Relaxed structures from a DFT study of the asymmetric 38.8° grain boundary (-8 -11 10)/(16 -5 -2) (Σ95) in CsCl-type RuAl

They can include metastable forms and reference structures, such as a clean host or a free molecule. Learned potentials proposed many of the starting structures, and made any amorphous part.

A form of the boundary (177 Al and 177 Ru atoms), relaxed in r2SCAN:
354
Lattice="11.1615 0 0.0072 -2.3917 13.4591 0.0056 -3.7695 -2.9825 31.8735" pbc="T T T"
Ru 1.996 0.683 0.067
Al 8.375 8.117 0.214
Ru 5.976 2.068 0.275
Al 1.206 9.46 0.397
Ru 9.952 3.426 0.474
Ru 2.793 4.801 0.597
Al 5.18 10.842 0.553
Al -1.998 12.203 0.699
Al 4.396 0.124 0.826
Ru 6.781 6.175 0.762
Ru -0.391 7.515 0.951
Al 8.363 1.459 1.112
Al 1.195 2.861 1.176
Ru 3.607 8.893 1.164
Al 5.169 4.245 1.429
Ru 7.564 10.279 1.372
Ru 0.396 11.659 1.467
Al 9.167 5.627 1.634
Ru 4.385 13.006 1.724
Ru -0.406 0.92 1.842
Al 2.004 6.961 1.799
Ru 3.584 2.293 2.003
Al 5.995 8.33 1.975
Ru 7.579 3.671 2.122
Al -1.177 9.699 2.058
Al 2.789 11.062 2.268
Ru 0.394 5.021 2.37
Ru 4.399 6.42 2.6
Al 6.761 12.443 2.559
Al 1.985 0.34 2.653
Al 5.976 1.753 2.844
Ru 8.381 7.794 2.8
Ru 1.2 9.141 2.922
Al 9.942 3.084 3.055
Al 2.796 4.476 3.143
Ru 5.188 10.504 3.119
Ru -2.005 11.847 3.242
Al 6.799 5.85 3.254
Ru 4.4 -0.208 3.368
Al -0.376 7.168 3.515
Ru 8.35 1.12 3.71
Ru 1.188 2.544 3.711
Al 3.604 8.552 3.774
Ru 5.153 3.929 4.039
Al 7.53 9.965 3.988
Al 0.393 11.329 4.024
Al -0.423 0.577 4.34
Ru 9.154 5.267 4.253
Al 4.388 12.69 4.328
Ru 2.025 6.612 4.367
Al 3.599 1.954 4.529
Al 7.581 3.325 4.485
Ru 6.021 7.992 4.588
Ru -1.206 9.355 4.602
Ru 2.77 10.735 4.824
Al 0.378 4.656 4.907
Ru 1.943 -0.025 5.24
Al 4.334 6.184 5.24
Ru 6.734 12.111 5.261
Al 1.258 8.743 5.4
Ru 6.016 1.45 5.519
Al 8.406 7.403 5.452
Al 5.141 10.172 5.579
Al -2.085 11.501 5.676
Al 4.361 -0.476 5.774
Ru 9.892 2.656 5.773
Ru 2.788 4.214 5.757
Ru 6.699 5.371 5.81
Al 1.29 2.221 6.059
Ru -0.288 6.843 6.115
Al 8.382 0.614 6.634
Al 4.955 3.55 6.748
Ru 3.515 8.435 6.724
Al -1.676 4.892 6.841
Ru -0.163 0.271 6.9
Al 7.464 3.084 6.928
Al -0.946 9.059 6.929
Ru 7.769 9.543 6.886
Al 1.988 6.391 6.95
Al 5.901 7.728 6.995
Ru 4.115 12.229 6.99
Ru 3.455 1.587 7.084
Al 1.858 10.676 7.105
Ru -0.595 11.379 7.595
Ru 4.576 5.82 7.96
Al -0.08 2.569 8.141
Ru 7.291 5.561 8.083
Al 5.687 10.291 8.148
Ru 6.381 1.275 8.247
Al 2.605 4.07 8.25
Ru -1.758 7.099 8.226
Ru 4.145 -0.501 8.284
Ru 0.992 8.685 8.392
Al -3.067 11.771 8.366
Ru 0.191 5.002 8.743
Al 1.664 0.187 8.761
Ru 8.864 3.199 8.766
Ru 3.378 10.596 8.962
Al 7.275 7.954 9.137
Ru 5.716 12.593 9.136
Al 4.168 1.963 9.377
Ru 2.617 6.625 9.359
Al -1.503 9.506 9.38
Al 6.43 3.585 9.531
Ru 4.743 8.263 9.486
Ru -0.763 0.667 9.557
Al 0.879 11.062 9.707
Ru 1.724 2.458 9.888
Al -2.184 5.375 10.016
Al 5.804 -0.466 10.117
Ru 7.263 10.151 10.076
Al 0.062 7.116 10.193
Ru 4.087 4.301 10.296
Al 8.05 1.346 10.372
Ru -1.482 11.824 10.429
Ru 6.374 5.976 10.48
Al 2.455 8.854 10.612
Al -0.661 3.047 10.748
Ru 3.313 0.05 10.796
Al 4.936 10.666 10.926
Al 1.675 4.79 10.998
Ru -2.31 7.722 11.042
Ru 5.711 1.864 11.236
Ru 0.092 9.401 11.348
Al 7.303 12.394 11.298
Ru 8.076 3.604 11.547
Al 4.099 6.576 11.471
Al 0.905 0.667 11.585
Al 6.439 8.281 11.742
Ru 2.523 11.187 11.683
Ru -0.647 5.344 11.907
Al 3.301 2.41 11.972
Ru 7.325 -0.493 12.072
Al -2.279 10.044 12.139
Ru 1.7 7.053 12.221
Al 5.699 4.195 12.327
Ru -1.471 1.248 12.404
Al 0.116 11.738 12.479
Ru 4.107 8.851 12.562
Ru 0.926 2.986 12.74
Al 8.054 5.908 12.651
Al 4.904 0.04 12.858
Ru 6.503 10.577 12.934
Al -0.685 7.652 13.047
Ru 3.296 4.727 13.093
Al 7.315 1.806 13.236
Ru 0.138 -1.119 13.289
Al 1.713 9.396 13.368
Ru 5.702 6.487 13.456
Ru 2.511 0.611 13.629
Al -1.472 3.543 13.564
Al 4.105 11.156 13.725
Ru -3.089 8.224 13.809
Al 0.925 5.281 13.932
Ru 4.904 2.367 14.002
Al 8.906 -0.562 14.091
Ru -0.677 9.969 14.168
Al 3.309 7.044 14.251
Al 0.127 1.194 14.433
Ru 7.293 4.12 14.358
Ru 1.71 11.715 14.52
Al 5.686 8.794 14.606
Ru -1.479 5.858 14.695
Al 2.509 2.932 14.787
Ru 6.502 0.004 14.881
Al -3.068 10.54 14.963
Al 4.897 4.685 15.137
Ru 0.918 7.607 15.054
Ru -2.261 1.748 15.243
Al 1.717 -1.174 15.328
Ru 3.302 9.356 15.398
Al 7.291 6.429 15.495
Ru 0.121 3.495 15.59
Al 4.106 0.571 15.672
Al -1.483 8.174 15.839
Ru 5.695 11.101 15.76
Ru 2.51 5.247 15.939
Al 6.504 2.319 16.038
Ru -0.674 -0.608 16.118
Al 0.915 9.922 16.205
Ru 4.9 6.999 16.287
Al -2.27 4.064 16.382
Ru 1.719 1.138 16.479
Al 3.304 11.667 16.55
Ru 7.282 8.745 16.635
Al 0.123 5.809 16.741
Ru 4.103 2.886 16.823
Al 8.089 -0.047 16.914
Ru -1.481 10.489 16.996
Al 2.512 7.562 17.09
Ru 6.5 4.635 17.183
Al -0.665 1.7 17.271
Ru 3.311 -1.221 17.357
Al 4.894 9.299 17.444
Ru -2.272 6.373 17.519
Al 1.712 3.449 17.627
Ru 5.698 0.524 17.709
Al -3.885 11.055 17.786
Al 4.096 5.212 17.945
Ru 0.117 8.127 17.876
Ru 8.11 2.269 18.068
Al 0.916 -0.663 18.153
Ru 2.51 9.882 18.248
Al 6.493 6.95 18.314
Ru -0.681 4.006 18.422
Al 3.308 1.098 18.51
Al -2.294 8.687 18.641
Ru 4.883 11.612 18.588
Al 5.706 2.841 18.83
Ru 1.725 5.766 18.785
Ru -1.482 -0.084 18.944
Al 0.117 10.454 19.02
Ru 4.095 7.507 19.138
Al -3.033 4.585 19.227
Ru 0.914 1.643 19.316
Al 4.905 -1.245 19.399
Ru 6.492 9.245 19.473
Al -0.678 6.298 19.55
Al 7.3 0.45 19.738
Ru 3.32 3.44 19.656
Ru -2.304 10.987 19.806
Al 1.72 8.083 19.905
Ru 5.668 5.15 19.97
Al -1.418 2.212 20.135
Ru 2.498 -0.694 20.194
Ru -3.055 6.89 20.33
Al 4.116 9.827 20.292
Al 0.922 3.918 20.407
Ru 4.929 1.092 20.529
Al -2.283 -1.901 20.58
Ru -0.69 8.63 20.641
Ru 7.331 2.772 20.836
Al 3.346 5.704 20.88
Al 0.085 -0.173 20.951
Al 5.682 7.446 21.129
Ru 1.708 10.443 21.081
Al 2.566 1.64 21.265
Ru 6.503 -1.331 21.449
Ru -1.353 4.518 21.398
Al -3.029 9.147 21.506
Ru 0.934 6.192 21.582
Al 4.959 3.378 21.684
Ru -2.242 0.342 21.801
Al -0.783 10.96 21.761
Al 7.205 5.118 21.862
Ru 3.297 8.035 21.989
Al 4.142 -0.569 22.171
Al -1.409 6.909 22.346
Ru 5.784 9.827 22.321
Ru 0.277 2.23 22.391
Al 6.524 0.987 22.497
Ru 2.404 3.868 22.519
Al 0.853 8.531 22.5
Ru -0.695 -2.1 22.742
Al -2.254 2.539 22.74
Ru 1.643 -0.102 22.915
Ru 4.83 5.492 23.135
Ru -3.843 7.294 23.111
Al 3.357 10.306 23.117
Al 8.088 -1.277 23.511
Ru 4.029 1.808 23.486
Al 2.416 6.423 23.628
Ru -1.36 9.219 23.63
Ru 0.876 10.995 23.593
Al -0.666 0.203 23.73
Ru 6.778 3.395 23.652
Al 5.101 7.924 23.737
Ru -2.271 4.932 23.794
Ru 0.445 4.673 23.918
Ru 5.616 -0.885 24.282
Al 3.163 -0.182 24.773
Ru 1.566 8.906 24.794
Ru 0.906 -1.735 24.887
Al 5.967 1.434 24.949
Al -0.88 2.766 24.883
Al 3.033 4.102 24.927
Al -2.443 7.409 24.949
Ru -2.748 0.951 24.992
Al 6.697 5.602 25.037
Ru 5.184 10.222 24.977
Al 0.066 6.943 25.129
Ru 1.506 2.058 25.153
Al -3.361 9.879 25.243
Ru 5.309 3.651 25.763
Al 3.73 8.272 25.818
Ru -1.678 5.123 26.067
Ru 2.232 6.279 26.12
Ru -4.871 7.837 26.104
Al 0.66 10.969 26.103
Al 7.106 -1.007 26.202
Al -0.12 0.322 26.299
Al -3.385 3.09 26.425
Ru -0.995 9.044 26.359
Al 3.763 1.75 26.477
Ru -1.713 -1.617 26.616
Al 0.687 4.309 26.637
Ru 3.078 10.518 26.638
Al 4.642 5.837 26.97
Ru 2.251 -0.242 27.054
Ru 6.227 1.138 27.276
Ru -1 2.501 27.289
Al 1.422 8.54 27.348
Al -2.56 7.169 27.393
Al 0.632 -2.197 27.55
Ru 2.996 3.881 27.51
Al 5.444 9.917 27.537
Ru -4.133 5.226 27.624
Ru -0.132 6.564 27.839
Al 4.628 -0.835 27.854
Al -2.509 0.529 27.89
Al 1.417 1.941 28.104
Ru 3.833 7.95 28.166
Ru -3.329 9.373 28.168
Al 5.397 3.325 28.362
Ru 0.621 10.702 28.51
Ru 7.026 -1.353 28.635
Al -1.778 4.644 28.623
Al 2.225 6.018 28.734
Ru -0.167 -0.01 28.759
Al -4.921 7.409 28.822
Ru 3.821 1.353 28.955
Al -0.955 8.74 29.033
Ru -3.36 2.7 29.077
Al 3.035 10.154 29.224
Al -1.74 -1.95 29.319
Ru 0.622 4.074 29.278
Ru 4.627 5.473 29.507
Al 2.232 -0.568 29.61
Al 6.198 0.794 29.82
Ru -2.558 6.823 29.755
Al -0.974 2.164 29.903
Ru 1.437 8.2 29.874
Ru -5.735 9.573 30.028
Al 3.017 3.532 30.078
Ru 0.636 -2.513 30.153
Al -4.147 4.867 30.243
Ru 4.624 -1.166 30.411
Al -0.148 6.248 30.448
Ru -2.543 0.214 30.505
Ru 1.414 1.601 30.714
Al 3.826 7.632 30.701
Al -3.342 9.035 30.765
Ru 5.412 2.978 30.926
Ru -1.76 4.319 31.115
Al 0.625 10.37 31.051
Al 7.019 -1.709 31.179
Al -0.159 -0.349 31.324
Ru 2.228 5.692 31.281
Ru -4.931 7.068 31.403
Al 3.815 1.034 31.48
Ru -0.955 8.425 31.603
Al -3.354 2.377 31.664
Ru 3.025 9.811 31.811
Al 0.615 3.747 31.873

A form of the boundary (186 Al and 186 Ru atoms), relaxed in r2SCAN:
372
Lattice="11.1615 0 -0.0036 -2.3917 13.4591 -0.0012 -2.6612 -5.4115 33.4957" pbc="T T T"
Ru 4.385 6.73 0
Al 1.994 0.664 0.059
Ru 8.368 8.114 0.242
Al 5.997 2.058 0.318
Ru 1.185 9.473 0.339
Al 9.96 3.428 0.489
Ru 5.184 10.863 0.522
Al 2.793 4.791 0.595
Ru -2.002 12.203 0.706
Ru 4.401 0.122 0.846
Al 6.767 6.163 0.805
Al -0.397 7.522 0.926
Ru 8.385 1.482 1.118
Al 3.594 8.913 1.076
Ru 1.204 2.84 1.193
Ru 5.187 4.217 1.446
Al 7.549 10.287 1.406
Al 0.401 11.65 1.447
Ru 9.15 5.619 1.625
Ru 1.979 6.979 1.734
Al 4.398 13.016 1.739
Al 10.774 0.926 1.883
Al 3.609 2.277 2.038
Ru 5.982 8.345 1.962
Ru -1.211 9.707 2.08
Al 7.58 3.658 2.23
Ru 2.795 11.078 2.237
Al 0.398 5.026 2.274
Al 4.373 6.386 2.52
Ru 6.783 12.463 2.529
Ru 2.012 0.342 2.628
Ru 6.02 1.722 2.887
Al 8.329 7.807 2.863
Al 1.176 9.133 2.929
Ru 9.955 3.09 3.05
Ru 2.772 4.457 3.144
Al 5.188 10.54 3.074
Al -1.999 11.867 3.285
Al 4.428 -0.221 3.393
Ru 6.769 5.836 3.355
Ru -0.428 7.188 3.481
Ru 3.589 8.571 3.586
Al 8.392 1.14 3.754
Al 1.225 2.476 3.758
Al 5.183 3.863 4.021
Ru 7.52 9.973 4.04
Ru 0.409 11.336 3.997
Al 9.081 5.301 4.223
Al 1.971 6.65 4.274
Ru 4.425 12.671 4.356
Ru -0.371 0.567 4.466
Al 5.971 8.002 4.529
Ru 3.648 1.913 4.598
Al -1.207 9.396 4.561
Al 2.787 10.722 4.708
Ru 7.574 3.337 4.838
Ru 0.353 4.675 4.781
Ru 4.34 6.033 5.058
Al 2.014 0.005 5.19
Al 6.796 12.16 5.168
Al 6.009 1.431 5.506
Al 9.954 2.732 5.642
Al 2.788 4.018 5.605
Ru 8.275 7.508 5.582
Ru 1.152 8.746 5.575
Ru 5.187 10.183 5.725
Al 6.719 5.505 5.795
Al -0.551 6.784 5.869
Al 3.581 8.286 5.938
Ru -1.961 11.511 5.908
Ru 4.457 -0.508 5.996
Ru 1.246 2.155 6.331
Ru 8.42 0.839 6.435
Al 0.493 11.012 6.404
Al 6.846 -1.07 6.941
Al 7.528 9.665 6.871
Al -0.344 0.238 6.978
Ru 5.013 3.779 6.961
Al 3.532 1.677 7.091
Al 0.516 4.372 7.092
Ru 9.204 4.873 7.074
Ru -1.055 9.002 7.074
Al 7.366 3.001 7.214
Al 3.202 6.008 7.233
Ru 5.654 7.585 7.182
Ru 2.797 10.453 7.2
Ru 0.764 6.661 7.856
Ru 6.078 1.076 8.328
Ru -0.478 2.444 8.252
Al 7.041 5.531 8.345
Ru 3.056 8.244 8.334
Ru 5.321 10.036 8.313
Al -1.264 11.269 8.264
Al 4.025 -0.608 8.416
Al -1.749 7.053 8.478
Ru 7.526 11.845 8.479
Ru 2.413 4.014 8.557
Ru 1.5 0.215 8.774
Al 0.659 8.931 8.947
Ru 4.724 5.921 9.086
Al 8.646 3.203 9.315
Ru 7.044 7.879 9.305
Ru 3.947 1.914 9.504
Al -0.165 4.778 9.519
Al 7.735 -1.013 9.587
Ru 6.154 3.522 9.64
Al 3.083 10.655 9.554
Ru -1.85 9.363 9.662
Al -0.945 0.612 9.888
Al 2.258 6.372 9.889
Ru 0.622 11.209 9.973
Al 1.385 2.371 10.23
Ru 8.616 5.438 10.228
Al 4.688 8.3 10.215
Al 6.98 10.129 10.448
Ru 5.423 -0.438 10.456
Ru 7.757 1.279 10.623
Ru -0.156 7.101 10.572
Al 3.841 4.155 10.735
Al 0.577 -1.663 10.753
Ru 2.237 8.792 10.966
Al 2.978 0.065 11.081
Al 6.269 5.945 11.059
Ru -0.946 2.968 11.151
Ru 4.655 10.631 11.342
Al -2.521 7.669 11.449
Ru 1.447 4.664 11.466
Ru 9.393 -1.083 11.553
Al 5.467 1.86 11.566
Al -0.166 9.405 11.703
Ru 3.868 6.477 11.831
Ru 0.646 0.613 11.911
Al 7.803 3.57 11.877
Al 2.214 11.134 12.104
Ru 6.254 8.261 12.165
Ru 3.042 2.325 12.297
Al -0.929 5.307 12.263
Al 7.048 -0.509 12.436
Ru -2.538 10.004 12.476
Al 1.447 7 12.61
Ru 5.457 4.128 12.684
Ru 2.227 -1.731 12.809
Al 9.405 1.177 12.751
Al 3.851 8.793 12.982
Al 0.666 2.907 13.146
Ru 7.844 5.86 13.062
Ru 4.621 0.014 13.185
Al 6.264 10.559 13.319
Ru -0.917 7.617 13.421
Al 3.054 4.663 13.485
Al -0.156 -1.165 13.622
Ru 7.041 1.769 13.564
Al 5.455 6.445 13.847
Ru 1.446 9.343 13.753
Ru -1.739 3.501 13.926
Al 2.231 0.558 13.984
Ru 3.847 11.113 14.104
Al 7.845 8.193 14.188
Al 4.64 2.328 14.345
Ru 0.662 5.237 14.285
Ru 8.63 -0.604 14.447
Al -0.941 9.941 14.523
Ru 3.052 6.993 14.641
Al 7.036 4.075 14.724
Ru -0.146 1.13 14.783
Al 3.833 -1.786 14.868
Ru 5.451 8.75 14.99
Al -1.724 5.815 15.082
Al 6.228 -0.033 15.228
Ru 2.257 2.873 15.153
Ru -3.321 10.496 15.336
Al 0.667 7.554 15.446
Ru 4.646 4.638 15.508
Al 8.628 1.705 15.592
Ru 1.451 -1.223 15.671
Al 3.056 9.31 15.781
Ru 7.045 6.39 15.874
Ru 3.838 0.527 16.021
Al -0.14 3.442 15.95
Al 7.831 -2.402 16.129
Ru -1.725 8.137 16.224
Al 2.254 5.194 16.309
Ru 6.233 2.278 16.38
Al -0.941 -0.655 16.475
Ru 0.663 9.877 16.573
Ru 8.63 4.021 16.743
Al 4.655 6.953 16.668
Al 1.454 1.094 16.823
Ru 5.445 -1.829 16.917
Al 7.049 8.703 17.016
Ru -0.125 5.769 17.111
Al 3.855 2.854 17.182
Ru 7.833 -0.089 17.267
Al -1.722 10.45 17.362
Al 6.248 4.605 17.541
Ru 2.271 7.521 17.47
Ru -0.936 1.657 17.617
Al 3.053 -1.263 17.71
Ru 4.657 9.271 17.82
Al -2.519 6.342 17.898
Al 5.441 0.494 18.045
Ru 1.462 3.41 17.983
Ru 9.429 -2.449 18.155
Ru 3.851 5.174 18.338
Al -0.119 8.081 18.263
Al 7.832 2.232 18.409
Ru 0.658 -0.702 18.5
Al 2.275 9.833 18.623
Ru 6.254 6.918 18.708
Ru 3.057 1.055 18.85
Al -0.928 3.973 18.767
Al 7.049 -1.893 18.968
Ru -2.521 8.652 19.044
Al 1.468 5.72 19.146
Ru 5.447 2.81 19.206
Al -1.736 -0.146 19.303
Ru 2.262 -3.065 19.387
Al 3.877 7.489 19.507
Al 0.654 1.603 19.644
Ru 7.847 4.546 19.565
Ru 4.663 -1.296 19.737
Ru -0.933 6.278 19.927
Al 6.264 9.213 19.869
Al 3.054 3.384 20.005
Ru 7.026 0.43 20.07
Al -0.156 -2.512 20.172
Al 5.443 5.141 20.345
Ru 1.487 8.033 20.306
Ru -1.735 2.187 20.429
Al 2.257 -0.745 20.509
Al -3.297 6.871 20.74
Ru 3.881 9.779 20.682
Ru 0.651 3.919 20.807
Al 4.661 1.047 20.88
Ru 8.647 -1.957 21.015
Al -0.939 8.557 21.055
Al 7.038 2.741 21.228
Ru 3.067 5.723 21.194
Ru -0.146 -0.213 21.326
Al 3.895 -3.086 21.387
Al -1.694 4.478 21.614
Ru 5.463 7.435 21.58
Ru 2.241 1.571 21.66
Al 6.275 -1.357 21.788
Al 0.641 6.188 21.925
Ru -3.285 9.13 21.938
Al 8.63 0.379 22.042
Ru 4.662 3.383 22.024
Ru 1.454 -2.583 22.149
Ru 7.054 5.079 22.34
Al -0.161 2.102 22.432
Al 3.13 7.983 22.41
Ru 3.872 -0.744 22.525
Al 5.531 9.71 22.738
Al 2.268 3.892 22.756
Ru 6.264 0.946 22.919
Ru -1.649 6.769 22.868
Al -0.871 -2.082 23.043
Ru 0.685 8.486 23.035
Al 1.421 -0.252 23.275
Ru -2.507 2.609 23.263
Al 4.723 5.676 23.261
Ru 5.487 -3.162 23.518
Al 3.851 1.676 23.602
Al 7.054 7.436 23.603
Ru 7.959 -1.316 23.829
Al 3.026 -2.607 23.937
Ru -0.045 4.525 23.851
Al -1.627 9.061 23.904
Al 6.274 3.27 23.972
Ru 2.161 6.134 23.987
Ru -0.936 0.168 24.186
Al -2.538 4.845 24.176
Ru 1.384 2.126 24.404
Al 5.449 -0.883 24.543
Ru 4.608 7.833 24.717
Ru 3.695 4.033 24.934
Ru -1.417 -3.798 25.012
Al 7.858 0.995 25.013
Al -0.932 2.517 25.146
Al 2.084 8.655 25.075
Al 7.373 -3.222 25.227
Ru 0.788 -1.989 25.178
Ru 3.053 -0.196 25.157
Ru 6.587 5.604 25.238
Ru 0.03 6.971 25.163
Ru 5.345 1.386 25.635
Ru 3.311 -2.405 26.291
Ru 0.454 0.463 26.309
Al 2.906 2.039 26.258
Al -1.258 5.047 26.276
Ru 7.164 -0.954 26.416
Ru -3.095 3.175 26.417
Al 5.592 3.675 26.399
Al 2.576 6.371 26.4
Ru 1.096 4.268 26.53
Al 6.452 7.809 26.513
Al -1.42 -1.617 26.62
Al -0.737 9.117 26.55
Al 5.615 -2.964 27.086
Ru -2.312 7.208 27.056
Ru 4.863 5.893 27.16
Ru 1.652 8.556 27.495
Ru 8.069 -3.464 27.583
Al 2.527 -0.238 27.553
Al 6.66 1.263 27.621
Al -0.61 2.543 27.696
Ru 0.922 -2.135 27.766
Al -3.846 5.315 27.849
Ru 4.957 -0.699 27.916
Ru -2.166 0.539 27.908
Al 3.321 4.03 27.886
Al 0.1 6.617 27.985
Al -0.688 -4.113 28.323
Al 4.094 8.043 28.301
Ru 1.768 2.015 28.433
Ru 5.755 3.372 28.71
Ru -1.465 4.71 28.653
Al 3.322 -2.675 28.782
Al 7.316 -1.348 28.93
Ru 2.46 6.134 28.893
Al 0.137 0.045 28.962
Ru 6.479 7.481 29.025
Ru 1.684 -4.624 29.135
Al 4.137 1.398 29.217
Al -2.973 2.746 29.268
Ru 5.699 -3.288 29.494
Ru -1.411 -1.926 29.451
Al 0.926 4.184 29.47
Al 4.884 5.572 29.733
Al -2.283 6.908 29.737
Ru 2.52 -0.524 29.905
Ru 6.537 0.859 30.01
Ru -0.66 2.212 30.136
Al 1.681 8.268 30.098
Al 8.107 -3.82 30.205
Ru 3.336 3.591 30.347
Al 0.921 -2.493 30.417
Ru -3.846 4.957 30.441
Al 4.932 -1.085 30.561
Al -2.22 0.241 30.628
Ru 0.088 6.325 30.604
Ru 4.096 7.705 30.862
Ru -0.675 -4.416 30.962
Al 1.736 1.662 30.971
Al 5.711 3.022 31.217
Ru 3.314 -3.03 31.254
Al -1.472 4.39 31.261
Ru 7.319 -1.66 31.411
Ru 0.126 -0.298 31.529
Al 2.499 5.771 31.453
Al -4.666 7.122 31.608
Al 1.71 -4.968 31.752
Ru 4.13 1.068 31.757
Ru -3.042 2.429 31.866
Al 5.708 -3.603 32.044
Ru 0.921 3.83 32.045
Al -1.441 -2.239 32.085
Ru 4.905 5.208 32.298
Al 2.515 -0.865 32.415
Ru -2.276 6.565 32.373
Al 6.506 0.525 32.565
Ru 1.708 7.925 32.645
Al -0.659 1.884 32.686
Ru 8.111 -4.155 32.785
Al 3.315 3.256 32.896
Ru 0.924 -2.815 32.969
Al -3.852 4.62 33.002
Ru 4.923 -1.425 33.151
Ru -2.26 -0.066 33.249
Al 0.112 5.989 33.173
Al 4.114 7.383 33.432
